Relaxed structures from a DFT study of a Si dangling bond (backed by two N and one O) near the interface of Si2N2O on Si(001)

They can include metastable forms and reference structures, such as a clean host or a free molecule. Learned potentials proposed many of the starting structures, and made any amorphous part.

A reaction's end (H9N50O25Si161, charge +1), relaxed in HSE06:
245
Lattice="11.5491 0 0 0 11.5491 0 -0.0578 0.2343 28.0609" pbc="T T T"
O 7.321 7.493 0.107
N 11.333 0.222 0.167
N 3.512 3.327 0.364
Si 6.545 11.499 0.684
Si 9.523 3.904 0.757
Si 1.388 0.328 0.897
Si 5.103 3.695 0.947
Si 5.854 7.641 0.879
Si 1.361 7.761 0.913
Si 9.71 0.096 0.986
Si 10.476 7.801 1.015
Si 2.09 4.014 1.151
Si 1.894 9.804 2.043
Si 5.825 1.812 2.127
Si 9.627 5.866 2.105
Si 5.951 9.657 2.104
Si 5.577 5.713 2.2
Si 9.54 2.051 2.267
Si 9.756 9.676 2.26
Si 1.679 2.078 2.417
Si 1.923 5.977 2.369
Si 3.891 9.761 3.385
Si 3.812 1.916 3.493
Si 7.64 5.816 3.455
Si 7.635 1.991 3.605
Si 11.48 5.775 3.611
Si 7.781 9.617 3.572
Si 0.093 9.746 3.621
Si 3.821 5.931 3.703
Si 11.372 2.04 3.754
Si 3.827 0.046 4.893
Si 3.834 3.88 4.874
Si 7.673 3.941 4.905
Si 7.682 7.706 4.918
Si 11.535 7.766 4.923
Si 3.865 7.902 4.921
Si 7.699 11.579 4.915
Si 11.515 0.072 5.019
Si 11.48 3.946 5.058
Si 1.927 0.072 6.302
Si 5.758 0.061 6.259
Si 1.931 3.894 6.277
Si 5.743 3.938 6.253
Si 9.543 3.939 6.343
Si 1.924 7.788 6.277
Si 5.768 7.804 6.303
Si 9.604 7.75 6.3
Si 9.579 11.595 6.337
Si 5.761 2.01 7.611
Si 1.941 5.829 7.613
Si 5.735 5.843 7.639
Si 1.923 1.998 7.656
Si 9.581 1.996 7.667
Si 9.587 5.843 7.693
Si 1.9 9.7 7.66
Si 5.763 9.725 7.666
Si 9.577 9.676 7.687
Si 3.848 2.024 8.995
Si 7.657 2.008 9.014
Si 11.529 2.002 8.996
Si 0.012 5.802 8.982
Si 3.824 5.819 9.015
Si 7.649 5.835 9.028
Si -0.019 9.692 9.021
Si 3.83 9.717 9.021
Si 7.659 9.722 9.055
Si 0.006 7.723 10.32
Si 3.826 7.757 10.33
Si -0.017 0.095 10.362
Si 3.838 0.128 10.365
Si 7.66 0.12 10.406
Si -0.005 3.901 10.396
Si 3.817 3.906 10.416
Si 7.662 3.904 10.412
Si 7.644 7.766 10.358
Si 9.615 7.73 11.632
Si 9.615 0.107 11.724
Si 1.914 0.166 11.719
Si 5.72 7.73 11.705
Si 1.918 7.76 11.691
Si 5.727 0.131 11.77
Si 1.894 3.9 11.813
Si 5.734 3.884 11.789
Si 9.613 3.895 11.76
Si 1.909 9.744 12.948
Si 9.628 9.656 12.942
Si 5.695 9.68 12.983
Si 5.746 5.821 13.108
Si 1.921 5.874 13.111
Si 9.575 5.862 13.053
Si 5.72 2.013 13.25
Si 9.658 1.983 13.172
Si 1.889 1.997 13.256
Si 7.67 9.547 14.196
Si 3.773 9.699 14.335
Si 0.003 9.828 14.272
Si 11.493 5.994 14.385
Si 7.734 1.943 14.518
Si 3.851 5.805 14.503
Si 7.675 5.784 14.459
Si 3.789 1.986 14.701
Si 11.516 2.039 14.684
Si 7.66 11.371 15.585
Si 3.775 7.806 15.717
Si 7.598 7.757 15.722
Si -0.021 8.002 15.659
Si 0 4.188 15.841
Si 7.817 3.896 15.887
Si 3.796 11.443 15.904
Si 11.44 11.493 15.934
Si 3.805 4.005 16.073
Si 9.554 8.233 16.897
Si 5.848 10.689 16.883
Si 1.851 7.869 17.076
Si 5.654 8.178 17.051
Si 5.896 3.672 17.212
Si 9.368 11.12 17.154
Si 9.729 4.429 17.3
Si 1.799 4.643 17.315
Si 1.829 11.104 17.254
O 9.296 1.003 18.004
N 1.688 6.303 18.021
N 1.9 9.447 17.98
N 9.105 9.596 18.047
N 6.086 2.196 18.258
H 10.043 3.367 18.278
Si 9.767 6.59 18.441
O 5.332 7.268 18.428
O 1.503 3.505 18.484
N 1.942 0.659 18.606
N 6.31 4.691 18.617
Si 6.157 0.497 18.71
N 8.262 7.164 19.082
Si 1.739 2.209 19.41
Si 5.504 5.975 19.406
Si 8.849 1.455 19.476
Si 6.635 3.262 19.494
Si 8.305 8.857 19.462
N 11.018 7.041 19.632
N 4.863 11.22 19.599
Si 3.32 0.343 19.704
Si 1.114 6.553 19.665
Si 1.66 9.454 19.68
N 7.494 0.488 19.874
H 7.907 6.684 19.9
O 6.825 9.393 19.942
N 3.377 2.051 19.97
N 8.24 3.021 19.962
N 4.113 5.134 19.986
O 0.09 9.651 20.053
N 2.107 7.904 20.332
O 10.111 1.183 20.455
N 2.537 10.621 20.606
Si 4.124 3.417 20.654
Si 10.847 8.389 20.709
Si 5.513 10.025 20.736
O 5.719 3.136 20.846
N 1.342 5.315 20.778
O 6.265 6.467 20.835
N 0.81 2.495 20.931
N 9.231 8.791 20.934
Si 3.001 5.478 21.222
N 4.726 8.604 21.431
Si 7.489 0.333 21.584
Si 10.859 2.067 21.591
Si 8.452 3.215 21.655
O 10.041 3.495 21.8
Si 1.353 3.902 21.775
Si 3.069 8.136 21.791
N 3.066 3.888 21.87
N 6.028 11.129 21.993
H 7.708 4.419 22.102
Si 5.893 7.468 22.085
O 11.5 8.14 22.182
Si 2.419 10.773 22.277
N 8.709 10.981 22.338
N 8.031 1.769 22.493
N 3.077 6.586 22.497
Si 8.686 9.296 22.468
N 7.186 8.433 22.754
O 1.078 11.437 22.83
O 3.613 11.698 22.759
N 2.563 9.247 22.976
H 8.016 5.433 23.081
Si 5.135 0.31 23.231
N 10.754 1.423 23.211
Si 9.143 0.715 23.406
N 5.167 2.023 23.381
H 6.049 2.511 23.409
N 0.811 4.261 23.432
N 5.387 6.368 23.461
H 6.809 8.768 23.64
Si 11.088 8.065 23.741
Si 0.817 1.086 23.887
O 7.954 6.011 23.882
N 9.727 9.119 23.908
N 2.2 2.13 23.953
Si 3.753 5.967 23.975
N 10.505 6.484 23.964
Si 3.872 2.595 24.297
N 3.501 4.313 24.434
Si 11.334 5.088 24.427
Si 2.17 9.344 24.631
Si 1.897 3.676 24.673
Si 6.439 5.986 24.679
N 0.864 8.19 24.835
N 5.424 11.356 24.829
Si 9.269 5.919 24.93
H 1.719 10.669 24.935
N 8.533 11.576 24.904
N 9.881 4.34 25.045
H 5.195 10.424 25.145
O 6.592 4.514 25.285
Si 9.227 10.052 25.271
O 0.573 0.723 25.448
N 3.204 6.791 25.394
O 6.459 7.198 25.727
O 3.431 9.3 25.724
N 0.671 5.522 25.873
Si 1.509 6.975 25.874
N 4.131 2.08 25.966
Si 5.425 0.984 26.073
N 6.876 1.965 26.139
O 8.111 9.214 26.122
N 9.803 1.729 26.327
N 1.644 3.244 26.335
O 8.849 6.677 26.261
O 10.438 10.49 26.262
Si 8.264 0.979 26.379
Si 10.993 0.474 26.547
Si 9.777 3.41 26.486
Si 6.897 3.61 26.649
Si 7.689 7.763 26.635
Si 3.531 7.955 26.646
Si 2.949 2.433 27.153
Si 0.813 4.413 27.269
N 8.392 3.873 27.395
N 1.978 7.667 27.385
O 5.457 11.682 27.466
O 5.796 4.228 27.606
N 10.804 3.981 27.712
O 4.71 8.016 27.71
H 10.004 8.163 27.663
O 2.405 1.016 27.788
N 8.146 0.293 28.007

A reaction's end (H9N50O25Si161, charge +1), relaxed in HSE06:
245
Lattice="11.5491 0 0 0 11.5491 0 -0.0578 0.2343 28.0609" pbc="T T T"
O 7.334 7.451 0.076
N 11.327 0.222 0.174
N 3.505 3.321 0.373
Si 9.505 3.905 0.735
Si 6.541 11.488 0.689
Si 1.383 0.321 0.902
Si 5.88 7.621 0.857
Si 1.357 7.754 0.91
Si 9.704 0.093 0.993
Si 5.099 3.686 0.952
Si 10.471 7.794 1.007
Si 2.082 4.011 1.154
Si 1.892 9.795 2.043
Si 5.818 1.802 2.131
Si 9.621 5.861 2.098
Si 5.963 9.636 2.096
Si 5.579 5.708 2.195
Si 9.531 2.056 2.259
Si 9.756 9.669 2.258
Si 1.673 2.074 2.42
Si 1.919 5.974 2.371
Si 3.896 9.751 3.377
Si 3.807 1.91 3.495
Si 7.639 5.811 3.454
Si 7.631 1.987 3.604
Si 11.474 5.769 3.607
Si 7.784 9.612 3.572
Si 0.091 9.74 3.621
Si 3.822 5.928 3.699
Si 11.362 2.038 3.751
Si 3.833 3.878 4.871
Si 7.671 3.937 4.904
Si 7.681 7.7 4.918
Si 11.532 7.76 4.921
Si 3.864 7.897 4.919
Si 3.828 11.586 4.889
Si 7.699 11.575 4.914
Si 11.512 0.069 5.016
Si 11.477 3.943 5.057
Si 1.926 0.067 6.298
Si 5.757 0.058 6.257
Si 1.93 3.892 6.274
Si 5.742 3.936 6.252
Si 9.542 3.936 6.342
Si 9.603 7.747 6.3
Si 1.923 7.785 6.274
Si 5.767 7.801 6.302
Si 9.578 11.591 6.337
Si 5.761 2.007 7.609
Si 1.94 5.826 7.612
Si 5.735 5.841 7.638
Si 1.923 1.994 7.652
Si 9.581 1.993 7.666
Si 9.587 5.84 7.693
Si 1.898 9.697 7.657
Si 5.762 9.723 7.665
Si 9.576 9.673 7.686
Si -0.019 2.001 8.994
Si 3.848 2.023 8.993
Si 7.656 2.006 9.013
Si 0.012 5.801 8.981
Si 3.823 5.818 9.014
Si 7.649 5.835 9.028
Si 3.829 9.716 9.019
Si 11.529 9.691 9.02
Si 7.658 9.721 9.054
Si 0.006 7.723 10.32
Si 3.825 7.756 10.33
Si -0.017 0.094 10.36
Si 3.837 0.127 10.363
Si 7.66 0.119 10.406
Si -0.004 3.9 10.395
Si 3.817 3.905 10.414
Si 7.662 3.903 10.411
Si 7.645 7.766 10.358
Si 9.616 7.73 11.633
Si 9.616 0.108 11.723
Si 1.914 0.166 11.718
Si 5.72 7.731 11.705
Si 1.918 7.76 11.691
Si 5.728 0.131 11.769
Si 1.894 3.901 11.812
Si 5.734 3.885 11.787
Si 9.614 3.896 11.759
Si 1.911 9.745 12.948
Si 9.63 9.658 12.943
Si 5.697 9.682 12.985
Si 5.746 5.822 13.107
Si 1.92 5.874 13.111
Si 9.577 5.862 13.054
Si 5.72 2.014 13.248
Si 9.66 1.984 13.171
Si 1.889 1.998 13.255
Si 7.672 9.549 14.198
Si 3.775 9.702 14.337
Si 0.006 9.83 14.273
Si 11.493 5.995 14.389
Si 7.735 1.945 14.516
Si 3.851 5.81 14.501
Si 7.675 5.787 14.457
Si -0.031 2.042 14.685
Si 3.789 1.988 14.698
Si 7.663 11.375 15.585
Si 3.776 7.809 15.719
Si 7.601 7.758 15.724
Si -0.017 8.005 15.663
Si 0.001 4.19 15.847
Si 7.819 3.898 15.885
Si 3.797 11.448 15.905
Si 11.449 11.496 15.935
Si 3.799 4.008 16.068
Si 9.557 8.234 16.899
Si 5.85 10.69 16.881
Si 1.855 7.876 17.081
Si 5.656 8.18 17.051
Si 9.376 11.116 17.147
Si 5.891 3.677 17.198
Si 9.729 4.436 17.304
Si 1.8 4.654 17.32
Si 1.835 11.112 17.261
O 9.31 1 18.01
N 1.69 6.311 18.028
N 1.909 9.455 17.985
N 9.107 9.6 18.047
N 6.078 2.196 18.258
H 10.032 3.369 18.284
O 5.336 7.277 18.433
O 1.51 3.515 18.492
Si 9.773 6.597 18.45
N 1.95 0.673 18.614
N 6.301 4.695 18.609
Si 6.147 0.492 18.711
N 8.266 7.172 19.086
Si 1.75 2.222 19.416
Si 5.504 5.984 19.41
Si 8.844 1.451 19.465
Si 6.609 3.269 19.481
Si 8.31 8.864 19.466
N 11.022 7.047 19.641
N 4.861 11.218 19.605
Si 3.321 0.348 19.719
Si 1.118 6.56 19.675
Si 1.664 9.457 19.685
N 7.487 0.505 19.883
H 7.907 6.698 19.905
O 6.831 9.408 19.944
N 3.386 2.06 19.986
N 8.222 3.039 19.962
N 4.117 5.142 19.998
O 0.091 9.658 20.043
N 2.111 7.911 20.34
O 10.083 1.231 20.486
N 2.534 10.627 20.612
Si 4.125 3.431 20.673
Si 10.852 8.401 20.716
Si 5.508 10.012 20.742
N 1.349 5.32 20.783
O 6.286 6.452 20.833
N 0.809 2.516 20.938
O 5.735 3.167 20.863
N 9.236 8.809 20.934
Si 3.004 5.492 21.236
N 4.735 8.585 21.427
Si 7.471 0.313 21.591
Si 10.882 2.076 21.62
Si 8.494 3.085 21.62
O 10.011 3.513 21.836
Si 1.362 3.918 21.796
Si 3.076 8.139 21.804
N 3.071 3.9 21.885
H 7.405 4.421 21.925
N 6.012 11.128 21.999
Si 5.907 7.448 22.1
O -0.038 8.173 22.185
Si 2.415 10.782 22.285
N 8.708 10.989 22.337
N 8 1.766 22.524
H 7.895 4.7 22.496
N 3.068 6.593 22.514
Si 8.689 9.293 22.476
O 3.603 11.732 22.738
N 7.188 8.441 22.754
O 1.072 11.449 22.833
N 2.582 9.261 22.985
Si 5.118 0.32 23.238
N 10.747 1.426 23.222
Si 9.146 0.697 23.432
N 5.157 2.035 23.391
N 0.801 4.259 23.432
N 5.387 6.359 23.447
H 6.044 2.491 23.55
Si 11.088 8.061 23.744
H 6.833 8.731 23.664
O 7.94 5.915 23.818
Si 0.822 1.089 23.906
N 10.511 6.484 23.939
N 9.733 9.13 23.907
N 2.19 2.142 23.966
Si 3.771 5.973 23.988
Si 3.858 2.605 24.317
N 3.488 4.32 24.449
Si 11.32 5.097 24.427
Si 6.514 5.948 24.612
Si 2.173 9.345 24.641
Si 1.882 3.698 24.694
Si 9.203 5.902 24.819
N 0.867 8.191 24.837
N 5.408 11.356 24.828
H 1.722 10.673 24.93
N 8.523 11.566 24.912
N 9.884 4.333 25.019
H 5.217 10.413 25.136
O 6.53 4.471 25.264
Si 9.215 10.034 25.285
N 3.211 6.803 25.394
O 0.563 0.712 25.457
O 6.457 7.146 25.706
O 3.424 9.309 25.742
N 0.703 5.501 25.854
Si 1.517 6.971 25.869
N 4.124 2.074 25.977
Si 5.416 0.975 26.084
N 6.865 1.953 26.141
O 8.096 9.187 26.112
O 8.883 6.664 26.205
N 9.795 1.732 26.324
N 1.635 3.227 26.349
O 10.421 10.489 26.276
Si 8.258 0.979 26.389
Si 9.768 3.423 26.46
Si 10.979 0.474 26.555
Si 6.878 3.611 26.629
Si 7.697 7.708 26.593
Si 3.535 7.955 26.65
Si 2.942 2.424 27.164
Si 0.805 4.407 27.27
N 8.379 3.874 27.373
N 1.98 7.657 27.387
O 5.452 11.666 27.471
O 5.794 4.214 27.616
N 10.79 3.989 27.698
O 4.715 8.017 27.712
H 10 8.148 27.655
O 2.405 1.004 27.798
N 8.142 0.29 28.013
